Relaxed crystal structures

In2SbAs (I-42d), relaxed in r2SCAN+rVV10:
{"group": "I-42d", "cell": {"a": 6.306, "c": 12.57}, "sites": [["In", "8d", 0.2728, 0.25, 0.125], ["Sb", "4a", 0, 0, 0], ["As", "4b", 0, 0, 0.5]]}
